Relaxed structures from a DFT study of gaseous AlH(NEt2); name: (diethylamido)hydridoaluminium

They can include metastable forms and fragments. An ion may have rearranged or come apart. Learned potentials proposed many of the starting structures.

The neutral form of AlH(NEt2) (1 Al, 4 C, 11 H and 1 N atoms, doublet), relaxed in ωB97X-D3(BJ):
17
pbc="F F F"
Al -0.366 -1.326 1.82
H -1.315 -0.698 2.959
C 1.535 -1.793 -0.623
C 0.911 -0.406 -0.626
N 0.063 -0.161 0.532
C -0.461 1.205 0.586
C -1.541 1.506 -0.454
H 0.763 -2.58 -0.644
H 2.155 -1.951 0.275
H 2.178 -1.932 -1.507
H 0.336 -0.277 -1.563
H 1.716 0.356 -0.656
H 0.375 1.922 0.469
H -0.879 1.379 1.591
H -1.165 1.397 -1.483
H -1.909 2.539 -0.343
H -2.395 0.821 -0.331

The cation of AlH(NEt2) (1 Al, 4 C, 11 H and 1 N atoms, charge +1, singlet), relaxed in ωB97X-D3(BJ):
17
pbc="F F F"
Al -0.684 1.146 0.823
H -1.458 2.358 1.391
C 0.602 -0.315 2.217
C 0.823 -0.946 0.843
N 0.065 -0.111 -0.086
C 0.029 -0.397 -1.514
C -0.839 0.65 -2.193
H 1.107 -0.819 3.053
H 1.003 0.729 2.258
H -0.478 -0.339 2.509
H 1.897 -0.953 0.593
H 0.462 -1.988 0.836
H 1.053 -0.381 -1.923
H -0.379 -1.409 -1.681
H -1.873 0.621 -1.8
H -0.909 0.49 -3.278
H -0.42 1.664 -2.047

The anion of AlH(NEt2) (1 Al, 4 C, 11 H and 1 N atoms, charge -1, singlet), relaxed in ωB97X-D3(BJ):
17
pbc="F F F"
Al -0.299 2.424 0.961
H -1.928 2.178 1.402
C 1.224 0.285 -1.881
C 1.219 0.342 -0.346
N -0.057 0.721 0.229
C -1.031 -0.352 0.243
C -0.858 -1.325 1.418
H 0.475 -0.428 -2.264
H 2.212 -0.024 -2.27
H 0.982 1.279 -2.289
H 1.573 -0.638 0.046
H 1.972 1.085 -0.028
H -2.036 0.093 0.309
H -1.008 -0.936 -0.704
H -1.597 -2.148 1.379
H -0.992 -0.781 2.368
H 0.149 -1.775 1.426
